Relaxed structures from a DFT study of the reaction SiH2Cl2(g) → SiH2Cl* + Cl* (dissociative adsorption; the two halves go to facing atoms of two dimer rows) at whichever two nearby dimer atoms give the lowest path (bare Ge and bare Ge) on clean Si(001)-2×1, with its top two layers of Ge

They can include metastable forms and reference structures, such as a clean host or a free molecule. Learned potentials proposed many of the starting structures, and made any amorphous part.

A slab (Cl2Ge32H34Si81), relaxed in r2SCAN+rVV10 with the first 64 atoms held:
149
Lattice="15.3748 0 0 0 15.3748 0 0 0 27.5" pbc="T T F"
H 1.922 0.789 6
H 5.766 0.789 6
H 9.609 0.789 6
H 13.453 0.789 6
H 1.922 3.055 6
H 5.766 3.055 6
H 9.609 3.055 6
H 13.453 3.055 6
H 1.922 4.633 6
H 5.766 4.633 6
H 9.609 4.633 6
H 13.453 4.633 6
H 1.922 6.899 6
H 5.766 6.899 6
H 9.609 6.899 6
H 13.453 6.899 6
H 1.922 8.476 6
H 5.766 8.476 6
H 9.609 8.476 6
H 13.453 8.476 6
H 1.922 10.742 6
H 5.766 10.742 6
H 9.609 10.742 6
H 13.453 10.742 6
H 1.922 12.32 6
H 5.766 12.32 6
H 9.609 12.32 6
H 13.453 12.32 6
H 1.922 14.586 6
H 5.766 14.586 6
H 9.609 14.586 6
H 13.453 14.586 6
Si 1.922 1.922 6.968
Si 5.766 1.922 6.968
Si 9.609 1.922 6.968
Si 13.453 1.922 6.968
Si 1.922 5.766 6.968
Si 5.766 5.766 6.968
Si 9.609 5.766 6.968
Si 13.453 5.766 6.968
Si 1.922 9.609 6.968
Si 5.766 9.609 6.968
Si 9.609 9.609 6.968
Si 13.453 9.609 6.968
Si 1.922 13.453 6.968
Si 5.766 13.453 6.968
Si 9.609 13.453 6.968
Si 13.453 13.453 6.968
Si 0 1.922 8.327
Si 3.844 1.922 8.327
Si 7.687 1.922 8.327
Si 11.531 1.922 8.327
Si 0 5.766 8.327
Si 3.844 5.766 8.327
Si 7.687 5.766 8.327
Si 11.531 5.766 8.327
Si 0 9.609 8.327
Si 3.844 9.609 8.327
Si 7.687 9.609 8.327
Si 11.531 9.609 8.327
Si 0 13.453 8.327
Si 3.844 13.453 8.327
Si 7.687 13.453 8.327
Si 11.531 13.453 8.327
Si 3.88 0 9.687
Si 7.674 0 9.681
Si 11.571 0 9.688
Si 15.359 0.002 9.678
Si 3.856 3.844 9.681
Si 7.648 3.843 9.687
Si 11.544 3.843 9.682
Si 15.336 3.843 9.687
Si 3.881 7.687 9.688
Si 7.674 7.687 9.681
Si 11.573 7.687 9.688
Si 15.363 7.687 9.681
Si 3.857 11.531 9.68
Si 7.649 11.531 9.687
Si 11.546 11.531 9.681
Si 15.336 11.531 9.686
Si 1.928 0.004 10.975
Si 9.621 -0.001 10.979
Si 1.91 3.845 10.978
Si 9.597 3.843 10.978
Si 1.932 7.691 10.981
Si 9.623 7.686 10.976
Si 1.91 11.532 10.975
Si 9.599 11.53 10.977
Si 5.786 0 11.106
Si 13.476 -0.001 11.109
Si 5.744 3.843 11.107
Si 13.432 3.843 11.109
Si 5.787 7.687 11.107
Si 13.477 7.689 11.11
Si 5.745 11.53 11.107
Si 13.433 11.531 11.109
Si 1.922 1.924 12.309
Si 9.61 1.921 12.31
Si 1.919 5.766 12.308
Si 9.609 5.766 12.308
Si 1.929 9.613 12.311
Si 9.616 9.608 12.305
Si 1.92 13.458 12.297
Si 9.61 13.45 12.309
Si 5.764 1.921 12.491
Si 13.457 1.921 12.492
Si 5.765 5.765 12.49
Si 13.455 5.765 12.492
Si 5.765 9.608 12.49
Si 13.464 9.611 12.494
Si 5.762 13.452 12.488
Si 13.462 13.452 12.494
Ge 3.793 1.78 13.846
Ge 11.482 1.789 13.843
Ge 0.055 2.051 13.846
Ge 7.737 2.059 13.842
Ge 0.051 5.626 13.846
Ge 7.738 5.631 13.842
Ge 3.79 5.892 13.839
Ge 11.48 5.902 13.842
Ge 3.791 9.469 13.839
Ge 11.486 9.473 13.841
Ge 7.743 9.742 13.833
Ge 0.062 9.754 13.849
Ge 0.062 13.305 13.846
Ge 7.736 13.325 13.839
Ge 3.777 13.583 13.816
Ge 11.484 13.594 13.84
Ge 8.658 0.004 14.681
Ge 2.874 3.837 14.683
Ge 10.561 3.845 14.68
Ge 0.97 7.686 14.672
Ge 8.658 7.687 14.678
Ge 2.916 11.528 14.736
Ge 10.578 11.533 14.677
Ge 0.979 15.367 14.676
Ge 11.026 0.002 15.533
Ge 0.506 3.84 15.535
Ge 8.193 3.845 15.532
Ge 3.332 7.679 15.522
Ge 11.026 7.688 15.532
Ge 8.207 11.534 15.506
Ge 3.346 15.356 15.524
Ge 0.515 11.531 15.555
H 5.903 9.414 16.614
Cl 4.522 11.886 17.195
Si 5.589 10.218 17.808
H 6.761 10.708 18.547
Cl 4.421 9.13 19.072

A slab (Cl2Ge32H34Si81), relaxed in r2SCAN+rVV10 with the first 64 atoms held:
149
Lattice="15.3748 0 0 0 15.3748 0 0 0 27.5" pbc="T T F"
H 1.922 0.789 6
H 5.766 0.789 6
H 9.609 0.789 6
H 13.453 0.789 6
H 1.922 3.055 6
H 5.766 3.055 6
H 9.609 3.055 6
H 13.453 3.055 6
H 1.922 4.633 6
H 5.766 4.633 6
H 9.609 4.633 6
H 13.453 4.633 6
H 1.922 6.899 6
H 5.766 6.899 6
H 9.609 6.899 6
H 13.453 6.899 6
H 1.922 8.476 6
H 5.766 8.476 6
H 9.609 8.476 6
H 13.453 8.476 6
H 1.922 10.742 6
H 5.766 10.742 6
H 9.609 10.742 6
H 13.453 10.742 6
H 1.922 12.32 6
H 5.766 12.32 6
H 9.609 12.32 6
H 13.453 12.32 6
H 1.922 14.586 6
H 5.766 14.586 6
H 9.609 14.586 6
H 13.453 14.586 6
Si 1.922 1.922 6.968
Si 5.766 1.922 6.968
Si 9.609 1.922 6.968
Si 13.453 1.922 6.968
Si 1.922 5.766 6.968
Si 5.766 5.766 6.968
Si 9.609 5.766 6.968
Si 13.453 5.766 6.968
Si 1.922 9.609 6.968
Si 5.766 9.609 6.968
Si 9.609 9.609 6.968
Si 13.453 9.609 6.968
Si 1.922 13.453 6.968
Si 5.766 13.453 6.968
Si 9.609 13.453 6.968
Si 13.453 13.453 6.968
Si 0 1.922 8.327
Si 3.844 1.922 8.327
Si 7.687 1.922 8.327
Si 11.531 1.922 8.327
Si 0 5.766 8.327
Si 3.844 5.766 8.327
Si 7.687 5.766 8.327
Si 11.531 5.766 8.327
Si 0 9.609 8.327
Si 3.844 9.609 8.327
Si 7.687 9.609 8.327
Si 11.531 9.609 8.327
Si 0 13.453 8.327
Si 3.844 13.453 8.327
Si 7.687 13.453 8.327
Si 11.531 13.453 8.327
Si 3.884 0 9.687
Si 7.676 0 9.681
Si 11.571 0 9.687
Si 15.362 0 9.682
Si 3.857 3.844 9.681
Si 7.651 3.844 9.687
Si 11.546 3.842 9.679
Si 15.335 3.844 9.688
Si 3.883 7.688 9.687
Si 7.675 7.688 9.68
Si 11.57 7.688 9.686
Si 15.36 7.687 9.681
Si 3.856 11.531 9.681
Si 7.65 11.531 9.688
Si 11.543 11.531 9.681
Si 15.333 11.531 9.688
Si 1.935 0.001 10.978
Si 9.622 0 10.978
Si 1.91 3.844 10.978
Si 9.602 3.84 10.976
Si 1.933 7.688 10.977
Si 9.622 7.688 10.975
Si 1.908 11.532 10.977
Si 9.599 11.529 10.981
Si 5.788 0.001 11.107
Si 13.475 0.001 11.108
Si 5.745 3.843 11.106
Si 13.43 3.845 11.109
Si 5.787 7.688 11.106
Si 13.473 7.687 11.108
Si 5.744 11.532 11.107
Si 13.428 11.53 11.109
Si 1.922 1.923 12.31
Si 9.609 1.921 12.31
Si 1.922 5.767 12.307
Si 9.611 5.762 12.298
Si 1.916 9.61 12.306
Si 9.603 9.607 12.31
Si 1.922 13.453 12.308
Si 9.612 13.453 12.307
Si 5.768 1.923 12.49
Si 13.45 1.923 12.492
Si 5.769 5.766 12.488
Si 13.444 5.767 12.494
Si 5.766 9.61 12.489
Si 13.442 9.608 12.493
Si 5.767 13.454 12.49
Si 13.452 13.454 12.491
Ge 3.795 1.784 13.843
Ge 11.478 1.791 13.847
Ge 0.05 2.056 13.842
Ge 7.738 2.063 13.845
Ge 0.048 5.625 13.839
Ge 7.753 5.632 13.817
Ge 3.796 5.891 13.837
Ge 11.47 5.914 13.846
Ge 3.79 9.475 13.833
Ge 11.47 9.463 13.849
Ge 0.044 9.747 13.84
Ge 7.74 9.749 13.836
Ge 0.051 13.317 13.842
Ge 7.741 13.324 13.838
Ge 3.794 13.587 13.841
Ge 11.48 13.593 13.844
Ge 0.97 -0.001 14.679
Ge 8.657 0.006 14.681
Ge 2.875 3.838 14.681
Ge 10.556 3.851 14.675
Ge 0.954 7.687 14.675
Ge 8.612 7.69 14.733
Ge 2.875 11.53 14.678
Ge 10.564 11.532 14.671
Ge 11.025 0.003 15.534
Ge 0.506 3.843 15.531
Ge 8.188 3.86 15.524
Ge 3.325 7.683 15.505
Ge 0.507 11.531 15.53
Ge 8.201 11.537 15.521
Ge 3.338 15.372 15.531
Ge 11.013 7.687 15.555
H 5.627 9.805 16.619
Cl 7.025 7.342 17.199
Si 5.951 9.005 17.813
H 4.783 8.509 18.555
Cl 7.114 10.1 19.074

A slab (Cl2Ge32H34Si81), relaxed in r2SCAN+rVV10 with the first 64 atoms held:
149
Lattice="15.3748 0 0 0 15.3748 0 0 0 27.5" pbc="T T F"
H 1.922 0.789 6
H 5.766 0.789 6
H 9.609 0.789 6
H 13.453 0.789 6
H 1.922 3.055 6
H 5.766 3.055 6
H 9.609 3.055 6
H 13.453 3.055 6
H 1.922 4.633 6
H 5.766 4.633 6
H 9.609 4.633 6
H 13.453 4.633 6
H 1.922 6.899 6
H 5.766 6.899 6
H 9.609 6.899 6
H 13.453 6.899 6
H 1.922 8.476 6
H 5.766 8.476 6
H 9.609 8.476 6
H 13.453 8.476 6
H 1.922 10.742 6
H 5.766 10.742 6
H 9.609 10.742 6
H 13.453 10.742 6
H 1.922 12.32 6
H 5.766 12.32 6
H 9.609 12.32 6
H 13.453 12.32 6
H 1.922 14.586 6
H 5.766 14.586 6
H 9.609 14.586 6
H 13.453 14.586 6
Si 1.922 1.922 6.968
Si 5.766 1.922 6.968
Si 9.609 1.922 6.968
Si 13.453 1.922 6.968
Si 1.922 5.766 6.968
Si 5.766 5.766 6.968
Si 9.609 5.766 6.968
Si 13.453 5.766 6.968
Si 1.922 9.609 6.968
Si 5.766 9.609 6.968
Si 9.609 9.609 6.968
Si 13.453 9.609 6.968
Si 1.922 13.453 6.968
Si 5.766 13.453 6.968
Si 9.609 13.453 6.968
Si 13.453 13.453 6.968
Si 0 1.922 8.327
Si 3.844 1.922 8.327
Si 7.687 1.922 8.327
Si 11.531 1.922 8.327
Si 0 5.766 8.327
Si 3.844 5.766 8.327
Si 7.687 5.766 8.327
Si 11.531 5.766 8.327
Si 0 9.609 8.327
Si 3.844 9.609 8.327
Si 7.687 9.609 8.327
Si 11.531 9.609 8.327
Si 0 13.453 8.327
Si 3.844 13.453 8.327
Si 7.687 13.453 8.327
Si 11.531 13.453 8.327
Si 3.883 0 9.687
Si 7.675 0 9.682
Si 11.569 0 9.688
Si 15.36 0 9.682
Si 3.857 3.843 9.681
Si 7.649 3.843 9.687
Si 11.545 3.842 9.68
Si 15.335 3.844 9.687
Si 3.882 7.687 9.687
Si 7.674 7.688 9.68
Si 11.571 7.687 9.686
Si 15.361 7.688 9.682
Si 3.856 11.531 9.68
Si 7.65 11.531 9.687
Si 11.547 11.532 9.679
Si 15.335 11.531 9.688
Si 1.933 0 10.977
Si 9.621 0.002 10.982
Si 1.909 3.844 10.978
Si 9.6 3.841 10.976
Si 1.934 7.688 10.978
Si 9.622 7.689 10.974
Si 1.91 11.531 10.978
Si 9.602 11.534 10.974
Si 5.787 0.001 11.108
Si 5.744 3.844 11.107
Si 13.431 3.842 11.108
Si 5.786 7.688 11.107
Si 13.473 7.687 11.109
Si 5.744 11.532 11.106
Si 13.431 11.529 11.109
Si 13.473 15.373 11.11
Si 1.921 1.922 12.307
Si 9.608 1.924 12.314
Si 1.921 5.766 12.308
Si 9.603 5.764 12.297
Si 1.922 9.609 12.309
Si 9.608 9.614 12.299
Si 1.92 13.453 12.308
Si 9.607 13.452 12.309
Si 5.765 1.923 12.491
Si 13.45 1.921 12.492
Si 5.765 5.766 12.49
Si 13.448 5.764 12.491
Si 5.765 9.611 12.488
Si 13.447 9.607 12.494
Si 13.449 13.45 12.494
Si 5.764 13.454 12.49
Ge 3.791 1.789 13.841
Ge 11.479 1.782 13.85
Ge 0.051 2.054 13.841
Ge 7.736 2.061 13.849
Ge 0.049 5.626 13.841
Ge 7.747 5.627 13.823
Ge 3.793 5.903 13.842
Ge 11.468 5.893 13.832
Ge 3.795 9.475 13.843
Ge 11.471 9.468 13.843
Ge 0.051 9.741 13.842
Ge 7.749 9.751 13.818
Ge 0.05 13.313 13.843
Ge 7.736 13.32 13.842
Ge 3.791 13.591 13.841
Ge 11.474 13.579 13.846
Ge 8.655 0.002 14.682
Ge 2.874 3.846 14.679
Ge 10.552 3.838 14.679
Ge 0.969 7.683 14.678
Ge 8.604 7.69 14.733
Ge 2.877 11.532 14.679
Ge 10.548 11.524 14.683
Ge 0.969 15.371 14.678
Ge 3.337 0.002 15.53
Ge 0.506 3.841 15.53
Ge 8.184 3.857 15.531
Ge 3.337 7.688 15.53
Ge 11.021 7.674 15.521
Ge 0.509 11.527 15.531
Ge 8.175 11.524 15.523
Ge 11.023 15.368 15.533
Cl 7.211 7.738 17.183
H 9.469 9.428 17.795
Si 8.765 8.311 18.442
H 9.588 7.119 18.691
Cl 7.929 8.945 20.185

A slab (Cl2Ge32H36Si81), relaxed in r2SCAN+rVV10 with the first 64 atoms held:
151
Lattice="15.3748 0 0 0 15.3748 0 0 0 27.5" pbc="T T F"
H 1.922 0.789 6
H 5.766 0.789 6
H 9.609 0.789 6
H 13.453 0.789 6
H 1.922 3.055 6
H 5.766 3.055 6
H 9.609 3.055 6
H 13.453 3.055 6
H 1.922 4.633 6
H 5.766 4.633 6
H 9.609 4.633 6
H 13.453 4.633 6
H 1.922 6.899 6
H 5.766 6.899 6
H 9.609 6.899 6
H 13.453 6.899 6
H 1.922 8.476 6
H 5.766 8.476 6
H 9.609 8.476 6
H 13.453 8.476 6
H 1.922 10.742 6
H 5.766 10.742 6
H 9.609 10.742 6
H 13.453 10.742 6
H 1.922 12.32 6
H 5.766 12.32 6
H 9.609 12.32 6
H 13.453 12.32 6
H 1.922 14.586 6
H 5.766 14.586 6
H 9.609 14.586 6
H 13.453 14.586 6
Si 1.922 1.922 6.968
Si 5.766 1.922 6.968
Si 9.609 1.922 6.968
Si 13.453 1.922 6.968
Si 1.922 5.766 6.968
Si 5.766 5.766 6.968
Si 9.609 5.766 6.968
Si 13.453 5.766 6.968
Si 1.922 9.609 6.968
Si 5.766 9.609 6.968
Si 9.609 9.609 6.968
Si 13.453 9.609 6.968
Si 1.922 13.453 6.968
Si 5.766 13.453 6.968
Si 9.609 13.453 6.968
Si 13.453 13.453 6.968
Si 0 1.922 8.327
Si 3.844 1.922 8.327
Si 7.687 1.922 8.327
Si 11.531 1.922 8.327
Si 0 5.766 8.327
Si 3.844 5.766 8.327
Si 7.687 5.766 8.327
Si 11.531 5.766 8.327
Si 0 9.609 8.327
Si 3.844 9.609 8.327
Si 7.687 9.609 8.327
Si 11.531 9.609 8.327
Si 0 13.453 8.327
Si 3.844 13.453 8.327
Si 7.687 13.453 8.327
Si 11.531 13.453 8.327
Si 3.879 0 9.691
Si 7.673 0 9.688
Si 11.568 0 9.691
Si 15.361 0 9.687
Si 3.86 3.841 9.676
Si 7.651 3.842 9.686
Si 11.55 3.841 9.677
Si 15.343 3.842 9.685
Si 3.878 7.687 9.687
Si 7.666 7.687 9.682
Si 11.566 7.687 9.688
Si 15.355 7.687 9.682
Si 3.859 11.534 9.677
Si 7.65 11.533 9.686
Si 11.548 11.533 9.678
Si 15.34 11.534 9.684
Si 1.934 0.001 10.99
Si 9.621 -0.001 10.989
Si 1.919 3.843 10.974
Si 9.605 3.838 10.97
Si 1.929 7.687 10.974
Si 9.614 7.687 10.974
Si 1.915 11.535 10.972
Si 9.603 11.532 10.971
Si 5.781 0 11.116
Si 13.469 0 11.115
Si 5.744 3.842 11.105
Si 13.438 3.84 11.102
Si 5.776 7.688 11.113
Si 13.465 7.688 11.114
Si 5.743 11.534 11.105
Si 13.436 11.534 11.103
Si 1.916 1.929 12.315
Si 9.603 1.926 12.316
Si 1.897 5.761 12.292
Si 9.585 5.757 12.286
Si 1.885 9.616 12.285
Si 9.579 9.615 12.291
Si 1.915 13.448 12.317
Si 9.603 13.445 12.315
Si 5.758 1.926 12.497
Si 13.45 1.925 12.496
Si 5.78 5.76 12.493
Si 13.486 5.755 12.489
Si 5.778 9.617 12.492
Si 13.482 9.62 12.49
Si 13.449 13.449 12.497
Si 5.758 13.45 12.499
Ge 7.763 5.631 13.826
Ge 0.088 5.664 13.836
Ge 3.78 5.808 13.807
Ge 11.48 5.786 13.785
Ge 3.769 9.576 13.788
Ge 11.476 9.59 13.786
Ge 0.082 9.708 13.838
Ge 7.757 9.739 13.834
Ge 3.784 1.789 13.853
Ge 11.475 1.784 13.852
Ge 0.046 2.057 13.852
Ge 7.731 2.06 13.852
Ge 0.044 13.311 13.855
Ge 7.732 13.314 13.851
Ge 3.785 13.593 13.856
Ge 11.473 13.591 13.852
Ge 8.651 0 14.681
Ge 2.812 3.807 14.725
Ge 10.496 3.8 14.72
Ge 2.81 11.574 14.722
Ge 10.494 11.577 14.723
Ge 0.964 15.371 14.681
Ge 8.322 7.683 14.982
Ge 0.594 7.685 15.06
Ge 10.799 7.687 15.114
Ge 3.08 7.697 15.163
Ge 3.331 0.004 15.536
Ge 11.019 0 15.535
Ge 0.441 3.863 15.538
Ge 0.441 11.507 15.542
Ge 8.127 3.858 15.552
Ge 8.125 11.519 15.555
H 0.032 7.681 16.488
H 11.375 7.687 16.533
Cl 7.534 7.654 17.036
Si 3.929 7.818 17.392
H 4.808 8.996 17.555
H 4.605 6.563 17.79
Cl 2.316 8.086 18.651

A slab (Cl2Ge32H34Si81), relaxed in r2SCAN+rVV10 with the first 64 atoms held:
149
Lattice="15.3748 0 0 0 15.3748 0 0 0 27.5" pbc="T T F"
H 1.922 0.789 6
H 5.766 0.789 6
H 9.609 0.789 6
H 13.453 0.789 6
H 1.922 3.055 6
H 5.766 3.055 6
H 9.609 3.055 6
H 13.453 3.055 6
H 1.922 4.633 6
H 5.766 4.633 6
H 9.609 4.633 6
H 13.453 4.633 6
H 1.922 6.899 6
H 5.766 6.899 6
H 9.609 6.899 6
H 13.453 6.899 6
H 1.922 8.476 6
H 5.766 8.476 6
H 9.609 8.476 6
H 13.453 8.476 6
H 1.922 10.742 6
H 5.766 10.742 6
H 9.609 10.742 6
H 13.453 10.742 6
H 1.922 12.32 6
H 5.766 12.32 6
H 9.609 12.32 6
H 13.453 12.32 6
H 1.922 14.586 6
H 5.766 14.586 6
H 9.609 14.586 6
H 13.453 14.586 6
Si 1.922 1.922 6.968
Si 5.766 1.922 6.968
Si 9.609 1.922 6.968
Si 13.453 1.922 6.968
Si 1.922 5.766 6.968
Si 5.766 5.766 6.968
Si 9.609 5.766 6.968
Si 13.453 5.766 6.968
Si 1.922 9.609 6.968
Si 5.766 9.609 6.968
Si 9.609 9.609 6.968
Si 13.453 9.609 6.968
Si 1.922 13.453 6.968
Si 5.766 13.453 6.968
Si 9.609 13.453 6.968
Si 13.453 13.453 6.968
Si 0 1.922 8.327
Si 3.844 1.922 8.327
Si 7.687 1.922 8.327
Si 11.531 1.922 8.327
Si 0 5.766 8.327
Si 3.844 5.766 8.327
Si 7.687 5.766 8.327
Si 11.531 5.766 8.327
Si 0 9.609 8.327
Si 3.844 9.609 8.327
Si 7.687 9.609 8.327
Si 11.531 9.609 8.327
Si 0 13.453 8.327
Si 3.844 13.453 8.327
Si 7.687 13.453 8.327
Si 11.531 13.453 8.327
Si 3.881 0 9.689
Si 7.674 0 9.687
Si 11.568 0 9.689
Si 15.362 0 9.685
Si 3.858 3.841 9.676
Si 7.653 3.843 9.686
Si 11.548 3.841 9.677
Si 15.344 3.842 9.686
Si 3.876 7.687 9.689
Si 7.667 7.687 9.683
Si 11.565 7.687 9.689
Si 15.356 7.687 9.682
Si 3.857 11.534 9.676
Si 7.653 11.532 9.686
Si 11.547 11.532 9.678
Si 15.341 11.534 9.685
Si 1.935 0 10.985
Si 1.918 3.845 10.979
Si 9.606 3.84 10.975
Si 1.927 7.687 10.981
Si 9.614 7.687 10.979
Si 1.914 11.534 10.976
Si 9.605 11.53 10.976
Si 9.622 15.373 10.987
Si 5.782 0 11.115
Si 13.471 0 11.112
Si 5.743 3.838 11.099
Si 13.437 3.837 11.1
Si 5.776 7.688 11.113
Si 13.466 7.688 11.112
Si 5.743 11.538 11.098
Si 13.435 11.537 11.101
Si 1.918 1.926 12.312
Si 9.606 1.924 12.316
Si 1.901 5.766 12.305
Si 9.576 5.762 12.296
Si 1.891 9.613 12.296
Si 9.571 9.609 12.301
Si 9.606 13.446 12.315
Si 1.919 13.45 12.314
Si 5.76 1.925 12.496
Si 13.451 1.923 12.494
Si 5.778 5.753 12.486
Si 13.483 5.754 12.485
Si 5.777 9.624 12.483
Si 13.48 9.621 12.485
Si 5.761 13.45 12.498
Si 13.451 13.452 12.495
Ge 0.048 2.052 13.846
Ge 7.751 5.617 13.827
Ge 0.075 5.652 13.84
Ge 3.791 5.801 13.812
Ge 11.486 5.796 13.792
Ge 3.78 9.58 13.792
Ge 11.483 9.583 13.792
Ge 0.071 9.719 13.841
Ge 7.744 9.755 13.835
Ge 0.048 13.316 13.849
Ge 7.735 13.312 13.85
Ge 3.786 1.786 13.851
Ge 11.479 1.783 13.852
Ge 7.733 2.061 13.851
Ge 3.787 13.593 13.855
Ge 11.478 13.595 13.852
Ge 8.654 0 14.678
Ge 2.812 3.803 14.723
Ge 10.507 3.801 14.714
Ge 2.812 11.575 14.72
Ge 10.506 11.578 14.716
Ge 0.968 15.371 14.68
Ge 8.273 7.683 14.972
Ge 0.589 7.686 15.063
Ge 10.779 7.689 15.137
Ge 3.087 7.696 15.154
Ge 3.335 0.003 15.538
Ge 11.02 0.001 15.535
Ge 0.441 3.851 15.535
Ge 0.442 11.518 15.539
Ge 8.137 3.852 15.555
Ge 8.135 11.525 15.558
Cl 7.423 7.657 17.001
Si 3.849 7.837 17.408
H 4.702 9.027 17.612
H 4.516 6.596 17.861
Cl 2.157 8.097 18.566

A slab (Cl2Ge32H34Si81), relaxed in r2SCAN+rVV10 with the first 64 atoms held:
149
Lattice="15.3748 0 0 0 15.3748 0 0 0 27.5" pbc="T T F"
H 1.922 0.789 6
H 5.766 0.789 6
H 9.609 0.789 6
H 13.453 0.789 6
H 1.922 3.055 6
H 5.766 3.055 6
H 9.609 3.055 6
H 13.453 3.055 6
H 1.922 4.633 6
H 5.766 4.633 6
H 9.609 4.633 6
H 13.453 4.633 6
H 1.922 6.899 6
H 5.766 6.899 6
H 9.609 6.899 6
H 13.453 6.899 6
H 1.922 8.476 6
H 5.766 8.476 6
H 9.609 8.476 6
H 13.453 8.476 6
H 1.922 10.742 6
H 5.766 10.742 6
H 9.609 10.742 6
H 13.453 10.742 6
H 1.922 12.32 6
H 5.766 12.32 6
H 9.609 12.32 6
H 13.453 12.32 6
H 1.922 14.586 6
H 5.766 14.586 6
H 9.609 14.586 6
H 13.453 14.586 6
Si 1.922 1.922 6.968
Si 5.766 1.922 6.968
Si 9.609 1.922 6.968
Si 13.453 1.922 6.968
Si 1.922 5.766 6.968
Si 5.766 5.766 6.968
Si 9.609 5.766 6.968
Si 13.453 5.766 6.968
Si 1.922 9.609 6.968
Si 5.766 9.609 6.968
Si 9.609 9.609 6.968
Si 13.453 9.609 6.968
Si 1.922 13.453 6.968
Si 5.766 13.453 6.968
Si 9.609 13.453 6.968
Si 13.453 13.453 6.968
Si 0 1.922 8.327
Si 3.844 1.922 8.327
Si 7.687 1.922 8.327
Si 11.531 1.922 8.327
Si 0 5.766 8.327
Si 3.844 5.766 8.327
Si 7.687 5.766 8.327
Si 11.531 5.766 8.327
Si 0 9.609 8.327
Si 3.844 9.609 8.327
Si 7.687 9.609 8.327
Si 11.531 9.609 8.327
Si 0 13.453 8.327
Si 3.844 13.453 8.327
Si 7.687 13.453 8.327
Si 11.531 13.453 8.327
Si 3.882 -0.001 9.691
Si 7.668 0.003 9.673
Si 11.566 0 9.688
Si 15.358 0 9.684
Si 3.859 3.844 9.684
Si 7.653 3.843 9.689
Si 11.549 3.842 9.674
Si 15.337 3.845 9.691
Si 3.881 7.688 9.692
Si 7.667 7.687 9.674
Si 11.565 7.688 9.688
Si 15.358 7.69 9.688
Si 3.857 11.529 9.685
Si 7.654 11.529 9.685
Si 11.556 11.532 9.672
Si 15.337 11.53 9.693
Si 1.932 -0.001 10.98
Si 1.911 3.847 10.983
Si 9.609 3.851 10.97
Si 1.932 7.692 10.985
Si 9.608 7.7 10.963
Si 1.911 11.528 10.986
Si 9.614 11.516 10.955
Si 9.608 15.367 10.966
Si 5.75 3.847 11.114
Si 13.427 3.849 11.111
Si 5.79 7.69 11.113
Si 13.465 7.698 11.116
Si 5.751 11.525 11.107
Si 13.431 11.525 11.117
Si 5.793 15.37 11.112
Si 13.467 15.367 11.116
Si 1.922 1.923 12.309
Si 9.611 1.919 12.285
Si 1.915 5.769 12.314
Si 9.583 5.776 12.277
Si 1.922 9.609 12.328
Si 9.621 9.612 12.288
Si 9.627 13.44 12.267
Si 1.927 13.454 12.312
Si 5.763 1.92 12.502
Si 13.457 1.923 12.498
Si 5.764 5.768 12.512
Si 13.436 5.772 12.502
Si 5.79 9.611 12.516
Si 13.428 9.611 12.531
Si 5.785 13.444 12.502
Si 13.447 13.447 12.516
Ge 11.466 1.788 13.834
Ge 0.055 2.058 13.849
Ge 7.759 2.059 13.834
Ge 0.043 5.641 13.846
Ge 7.77 5.71 13.816
Ge 11.434 5.966 13.813
Ge 11.419 9.529 13.845
Ge 7.803 9.727 13.81
Ge 7.788 13.23 13.811
Ge 11.429 13.474 13.808
Ge 3.802 13.587 13.84
Ge 3.787 1.788 13.852
Ge 3.785 5.911 13.854
Ge 3.808 9.463 13.853
Ge 0.043 9.75 13.861
Ge 0.057 13.308 13.851
Ge 2.864 3.85 14.686
Ge 10.459 3.872 14.688
Ge 0.968 7.696 14.696
Ge 2.89 11.524 14.674
Ge 8.767 15.335 14.685
Ge 0.969 15.369 14.686
Ge 8.543 7.705 15.117
Ge 10.744 11.523 15.192
Ge 0.497 3.85 15.539
Ge 0.535 11.531 15.549
Ge 11.084 15.326 15.547
Ge 3.338 15.368 15.54
Ge 8.144 3.882 15.577
Ge 3.341 7.69 15.559
Ge 11.022 7.708 15.627
Ge 8.243 11.491 15.634
H 13.205 12.772 16.839
Cl 7.369 7.695 16.98
Si 12.139 11.774 17.118
Cl 13.1 10.004 17.597
H 11.382 12.198 18.32
